Relaxed structures: P-3m1 HfS2(0001) on Pnma CuSbS2(001)

2 cells of HfS2(0001) on 1 of CuSbS2(001), with [11-20] along [010]; the film is strained by +3.8% and −3.9% in the plane and +0.5% along its normal. The learned potential PET-MAD placed the film on the substrate, for up to three pairs of terminations. DFT then relaxed up to 6 Å on each side of the interface, with the rest of the substrate held and the rest of the film rigid, and the same atoms of each slab alone.

The interface (8 Cu, 8 Hf, 32 S and 8 Sb atoms), relaxed in r2SCAN+rVV10:
56
Lattice="3.7688 0 0 0 6.0424 0 0 0 64" pbc="T T F"
S 0.941 2.344 7.107
Cu 0.945 4.447 7.772
S 2.829 5.472 8.198
Sb 2.827 1.808 8.749
Sb 0.94 4.441 10.731
S 0.942 0.787 11.191
Cu 2.827 1.506 12.257
S 2.827 3.78 12.344
S 2.827 0.758 14.41
Cu 2.827 4.527 14.496
S 0.942 3.774 15.58
Sb 0.942 1.37 16.064
Sb 2.827 4.672 17.897
S 2.827 2.269 18.381
Cu 0.942 1.515 19.465
S 0.942 5.284 19.551
S 0.942 2.263 21.618
Cu 0.942 4.536 21.704
S 2.827 5.29 22.787
Sb 2.827 1.651 23.272
Sb 0.942 4.391 25.105
S 0.942 0.752 25.589
Cu 2.827 1.506 26.672
S 2.827 3.78 26.759
S 2.827 0.758 28.825
Cu 2.827 4.527 28.912
S 0.942 3.78 29.948
Sb 0.942 1.411 30.473
Sb 2.828 4.789 32.293
S 2.827 2.403 32.921
Cu 0.942 1.622 33.941
S 0.943 5.384 33.877
S 0.942 1.954 36.321
S 2.827 4.942 36.43
Hf 2.827 0.962 37.801
Hf 0.943 3.993 37.858
S 0.942 0.027 39.251
S 2.827 3.003 39.27
S 0.942 2.103 42.254
S 2.826 5.124 42.254
Hf 2.829 1.136 43.691
Hf 0.944 4.157 43.691
S 0.943 0.166 45.129
S 2.827 3.187 45.129
S 0.942 2.103 48.171
S 2.826 5.124 48.171
Hf 2.829 1.136 49.609
Hf 0.944 4.157 49.609
S 0.943 0.166 51.047
S 2.827 3.187 51.047
S 0.943 2.268 54.051
S 2.827 5.289 54.051
Hf 2.828 1.298 55.484
Hf 0.943 4.319 55.484
S 0.943 0.331 56.921
S 2.827 3.352 56.921

The strained slab of P-3m1 HfS2(0001) alone (8 Hf and 16 S atoms), relaxed in r2SCAN+rVV10:
24
Lattice="3.7688 0 0 0 6.0424 0 0 0 33.6" pbc="T T F"
S 0.938 1.914 6.526
S 2.822 4.935 6.526
Hf 2.823 0.945 7.964
Hf 0.939 3.966 7.964
S 2.823 3.002 9.396
S 0.938 6.024 9.396
S 0.943 2.101 12.407
S 2.827 5.122 12.407
Hf 2.83 1.134 13.845
Hf 0.946 4.155 13.845
S 0.944 0.163 15.282
S 2.828 3.185 15.282
S 0.943 2.101 18.324
S 2.827 5.122 18.324
Hf 2.83 1.134 19.762
Hf 0.946 4.155 19.762
S 0.944 0.163 21.2
S 2.828 3.185 21.2
S 0.944 2.266 24.204
S 2.828 5.287 24.204
Hf 2.829 1.295 25.637
Hf 0.944 4.317 25.637
S 0.944 0.329 27.074
S 2.828 3.35 27.074

The interface (8 Cu, 8 Hf, 32 S and 8 Sb atoms), relaxed in r2SCAN+rVV10:
56
Lattice="3.7688 0 0 0 6.0424 0 0 0 64" pbc="T T F"
Sb 0.948 4.495 6.905
S 0.947 0.781 7.285
Cu 2.834 1.495 8.352
S 2.831 3.757 8.482
S 2.822 0.765 10.518
Cu 2.826 4.528 10.617
S 0.942 3.774 11.676
Sb 0.942 1.37 12.16
Sb 2.827 4.672 13.993
S 2.827 2.269 14.477
Cu 0.942 1.515 15.561
S 0.942 5.284 15.647
S 0.942 2.263 17.714
Cu 0.942 4.536 17.8
S 2.827 5.29 18.883
Sb 2.827 1.651 19.368
Sb 0.942 4.391 21.201
S 0.942 0.752 21.685
Cu 2.827 1.506 22.768
S 2.827 3.78 22.855
S 2.827 0.758 24.921
Cu 2.827 4.527 25.008
S 0.942 3.774 26.091
Sb 0.942 1.37 26.575
Sb 2.827 4.672 28.408
S 2.827 2.269 28.892
Cu 0.942 1.515 29.989
S 0.942 5.285 30.054
S 0.932 2.32 32.108
Cu 0.937 4.583 32.217
S 2.821 5.275 33.242
Sb 2.816 1.565 33.676
S 0.904 0.812 36.548
S 2.787 3.83 36.577
Hf 0.903 2.867 38.019
Hf 2.788 5.878 38.02
S 0.903 4.927 39.449
S 2.787 1.89 39.45
S 0.892 0.964 42.444
S 2.777 3.985 42.444
Hf 0.895 3.018 43.882
Hf 2.78 6.039 43.882
S 2.778 2.047 45.32
S 0.893 5.069 45.32
S 0.892 0.964 48.362
S 2.777 3.985 48.362
Hf 0.895 3.018 49.8
Hf 2.78 6.039 49.8
S 2.778 2.047 51.238
S 0.893 5.069 51.238
S 0.893 1.129 54.242
S 2.778 4.15 54.242
Hf 2.778 0.158 55.675
Hf 0.894 3.179 55.675
S 2.778 2.213 57.112
S 0.893 5.234 57.112
